Relaxed structures: P42/nmc HfO2(001) on P4/nmm LaCuOS(001)

5 cells of HfO2(001) on 4 of LaCuOS(001), with [120] along [100]; the film is strained by −0.5% and −0.5% in the plane and +0.4% along its normal. The learned potential PET-MAD placed the film on the substrate, for up to three pairs of terminations. DFT then relaxed up to 6 Å on each side of the interface, with the rest of the substrate held and the rest of the film rigid, and the same atoms of each slab alone.

The interface (24 Cu, 35 Hf, 24 La, 94 O and 24 S atoms), relaxed in r2SCAN+rVV10:
201
Lattice="7.929 0 0 0 7.929 0 0 0 57.6" pbc="T T F"
Cu 3.958 3.955 6.799
Cu 7.923 3.955 6.799
Cu 3.958 7.919 6.799
Cu 7.923 7.919 6.799
S 0.002 1.972 7.583
S 3.966 1.972 7.583
S 0.002 5.936 7.583
S 3.966 5.936 7.583
La 1.985 0.001 9.335
La 5.949 0.001 9.335
La 1.985 3.966 9.335
La 5.949 3.966 9.335
O 0.003 0 10.574
O 3.967 0 10.574
O 1.984 1.983 10.593
O 5.948 1.983 10.593
O 0.003 3.965 10.574
O 3.967 3.965 10.574
O 1.984 5.948 10.593
O 5.948 5.948 10.593
La 0.002 1.982 11.853
La 3.966 1.982 11.853
La 0.002 5.947 11.853
La 3.966 5.947 11.853
S 1.982 0 13.446
S 5.947 0 13.446
S 1.982 3.965 13.446
S 5.947 3.965 13.446
Cu 0 0 14.794
Cu 3.965 0 14.794
Cu 1.982 1.982 14.794
Cu 5.947 1.982 14.794
Cu 0 3.965 14.794
Cu 3.965 3.965 14.794
Cu 1.982 5.947 14.794
Cu 5.947 5.947 14.794
S 0 1.982 16.142
S 3.965 1.982 16.142
S 0 5.947 16.142
S 3.965 5.947 16.142
La 1.982 0 17.76
La 5.947 0 17.76
La 1.982 3.965 17.76
La 5.947 3.965 17.76
O 0 0 19.026
O 3.965 0 19.026
O 1.982 1.982 19.026
O 5.947 1.982 19.026
O 0 3.965 19.026
O 3.965 3.965 19.026
O 1.982 5.947 19.026
O 5.947 5.947 19.026
La 0 1.982 20.292
La 3.965 1.982 20.292
La 0 5.947 20.292
La 3.965 5.947 20.292
S 1.982 0 21.911
S 5.947 0 21.911
S 1.982 3.965 21.911
S 5.947 3.965 21.911
Cu 0 0 23.258
Cu 3.965 0 23.258
Cu 1.982 1.982 23.258
Cu 5.947 1.982 23.258
Cu 0 3.965 23.258
Cu 3.965 3.965 23.258
Cu 1.982 5.947 23.258
Cu 5.947 5.947 23.258
S 0 1.982 24.606
S 3.965 1.982 24.606
S 0 5.947 24.606
S 3.965 5.947 24.606
La 5.939 0.014 26.227
La 1.993 3.957 26.232
La 5.939 3.974 26.233
La 1.992 7.92 26.229
O 0 0.002 27.468
O 3.966 0.002 27.506
O 1.997 1.968 27.504
O 5.945 2.004 27.502
O 0.003 3.965 27.482
O 3.965 3.967 27.524
O 1.988 5.928 27.502
O 5.933 5.965 27.5
La 0.016 1.98 28.747
La 7.915 5.952 28.739
La 3.977 1.98 28.787
La 3.956 5.955 28.785
S 1.946 7.667 30.447
S 5.955 0.277 30.452
S 6.003 4.255 30.54
S 1.945 3.656 30.566
Cu 1.813 5.707 31.425
Cu 6.136 2.223 31.455
Cu 5.981 6.19 31.527
Cu 1.993 1.734 31.579
O 2.478 0.825 33.249
O 7.177 2.361 33.203
O 4.04 3.939 33.218
O 0.864 5.538 33.215
O 5.619 7.049 33.257
Hf 6.381 0.756 34.146
Hf 0.07 3.938 34.12
Hf 1.687 7.132 34.147
Hf 3.244 2.426 34.176
Hf 4.829 5.455 34.177
O 0.084 0.009 35.036
O 4.823 1.571 35.104
O 1.635 3.182 35.116
O 6.447 4.722 35.118
O 3.264 6.338 35.092
O 2.431 0.74 35.819
O 7.191 2.323 35.801
O 4.029 3.937 35.822
O 0.876 5.564 35.806
O 5.643 7.132 35.823
Hf 0.81 1.459 36.783
Hf 5.581 3.035 36.798
Hf 2.384 4.643 36.802
Hf 7.159 6.214 36.793
Hf 3.989 7.804 36.786
O 4.772 1.469 37.803
O 1.597 3.055 37.798
O 6.364 4.64 37.802
O 3.195 6.231 37.8
O 0.02 7.813 37.791
O 2.393 0.673 38.387
O 7.144 2.261 38.378
O 3.975 3.845 38.385
O 0.815 5.426 38.378
O 5.57 7.013 38.386
Hf 6.364 0.669 39.401
Hf 3.192 2.255 39.401
Hf 0.02 3.84 39.401
Hf 4.778 5.426 39.401
Hf 1.606 7.012 39.401
O 4.778 1.462 40.444
O 1.606 3.047 40.444
O 6.364 4.633 40.444
O 3.192 6.219 40.444
O 0.02 7.805 40.444
O 2.399 0.669 40.945
O 7.157 2.255 40.945
O 3.985 3.84 40.945
O 0.813 5.426 40.945
O 5.571 7.012 40.945
Hf 0.813 1.462 41.988
Hf 5.571 3.047 41.988
Hf 2.399 4.633 41.988
Hf 7.157 6.219 41.988
Hf 3.985 7.805 41.988
O 4.778 1.462 43.03
O 1.606 3.047 43.03
O 6.364 4.633 43.03
O 3.192 6.219 43.03
O 0.02 7.805 43.03
O 2.399 0.669 43.532
O 7.157 2.255 43.532
O 3.985 3.84 43.532
O 0.813 5.426 43.532
O 5.571 7.012 43.532
Hf 6.364 0.669 44.574
Hf 3.192 2.255 44.574
Hf 0.02 3.84 44.574
Hf 4.778 5.426 44.574
Hf 1.606 7.012 44.574
O 4.78 1.467 45.592
O 1.609 3.053 45.592
O 6.366 4.639 45.592
O 3.195 6.225 45.592
O 0.023 7.811 45.592
O 2.399 0.671 46.185
O 7.156 2.257 46.185
O 3.985 3.843 46.185
O 0.813 5.429 46.185
O 5.57 7.015 46.185
Hf 0.806 1.448 47.19
Hf 5.564 3.034 47.19
Hf 2.392 4.619 47.19
Hf 7.149 6.205 47.19
Hf 3.978 7.791 47.19
O 4.762 1.455 48.17
O 1.591 3.041 48.17
O 6.348 4.626 48.17
O 3.176 6.212 48.17
O 0.005 7.798 48.17
O 2.382 0.662 48.893
O 7.139 2.248 48.893
O 3.968 3.833 48.893
O 0.796 5.419 48.893
O 5.553 7.005 48.893
Hf 6.347 0.66 49.835
Hf 3.176 2.246 49.835
Hf 0.004 3.832 49.835
Hf 4.761 5.418 49.835
Hf 1.59 7.003 49.835
O 4.761 1.453 50.787
O 1.589 3.038 50.787
O 6.346 4.624 50.787
O 3.175 6.21 50.787
O 0.003 7.796 50.787

The strained slab of P42/nmc HfO2(001) alone (35 Hf and 70 O atoms), relaxed in r2SCAN+rVV10:
105
Lattice="7.929 0 0 0 7.929 0 0 0 30.72" pbc="T T F"
O 2.415 0.721 6.576
O 7.173 2.306 6.576
O 4 3.892 6.575
O 0.829 5.478 6.576
O 5.586 7.064 6.575
Hf 6.381 0.721 7.522
Hf 3.209 2.307 7.522
Hf 0.038 3.893 7.522
Hf 4.795 5.479 7.522
Hf 1.623 7.065 7.522
O 4.795 1.515 8.462
O 1.624 3.1 8.462
O 6.381 4.686 8.462
O 3.209 6.271 8.462
O 0.037 7.857 8.462
O 2.409 0.705 9.187
O 7.167 2.291 9.186
O 3.995 3.876 9.186
O 0.823 5.462 9.187
O 5.58 7.048 9.186
Hf 0.79 1.433 10.163
Hf 5.547 3.019 10.163
Hf 2.375 4.605 10.163
Hf 7.133 6.191 10.163
Hf 3.961 7.776 10.163
O 4.766 1.434 11.169
O 1.595 3.019 11.169
O 6.352 4.606 11.169
O 3.18 6.191 11.169
O 0.009 7.777 11.169
O 2.386 0.636 11.757
O 7.143 2.222 11.757
O 3.972 3.807 11.757
O 0.8 5.393 11.757
O 5.558 6.979 11.757
Hf 6.342 0.64 12.775
Hf 3.17 2.226 12.775
Hf 7.927 3.812 12.775
Hf 4.756 5.397 12.775
Hf 1.584 6.983 12.775
O 4.756 1.433 13.817
O 1.584 3.019 13.817
O 6.342 4.605 13.817
O 3.17 6.19 13.817
O 7.927 7.776 13.817
O 2.377 0.64 14.319
O 7.135 2.226 14.319
O 3.963 3.812 14.319
O 0.791 5.397 14.319
O 5.549 6.983 14.319
Hf 0.791 1.433 15.361
Hf 5.549 3.019 15.361
Hf 2.377 4.605 15.361
Hf 7.135 6.19 15.361
Hf 3.963 7.776 15.361
O 4.756 1.433 16.404
O 1.584 3.019 16.404
O 6.342 4.605 16.404
O 3.17 6.19 16.404
O 7.927 7.776 16.404
O 2.377 0.64 16.905
O 7.135 2.226 16.905
O 3.963 3.812 16.905
O 0.791 5.397 16.905
O 5.549 6.983 16.905
Hf 6.342 0.64 17.948
Hf 3.17 2.226 17.948
Hf 7.927 3.812 17.948
Hf 4.756 5.397 17.948
Hf 1.584 6.983 17.948
O 4.758 1.438 18.965
O 1.587 3.024 18.965
O 6.344 4.61 18.965
O 3.173 6.196 18.965
O 0.001 7.782 18.965
O 2.377 0.642 19.559
O 7.134 2.228 19.559
O 3.963 3.814 19.559
O 0.791 5.4 19.559
O 5.548 6.986 19.559
Hf 0.784 1.419 20.563
Hf 5.541 3.005 20.563
Hf 2.37 4.591 20.563
Hf 7.127 6.176 20.563
Hf 3.956 7.762 20.563
O 4.74 1.426 21.543
O 1.568 3.012 21.543
O 6.326 4.598 21.543
O 3.154 6.183 21.543
O 7.912 7.769 21.543
O 2.36 0.633 22.267
O 7.117 2.219 22.267
O 3.945 3.805 22.267
O 0.774 5.391 22.267
O 5.531 6.976 22.267
Hf 6.325 0.631 23.209
Hf 3.153 2.217 23.209
Hf 7.911 3.803 23.209
Hf 4.739 5.389 23.209
Hf 1.568 6.975 23.209
O 4.739 1.424 24.16
O 1.567 3.01 24.16
O 6.324 4.595 24.16
O 3.153 6.181 24.16
O 7.91 7.767 24.16
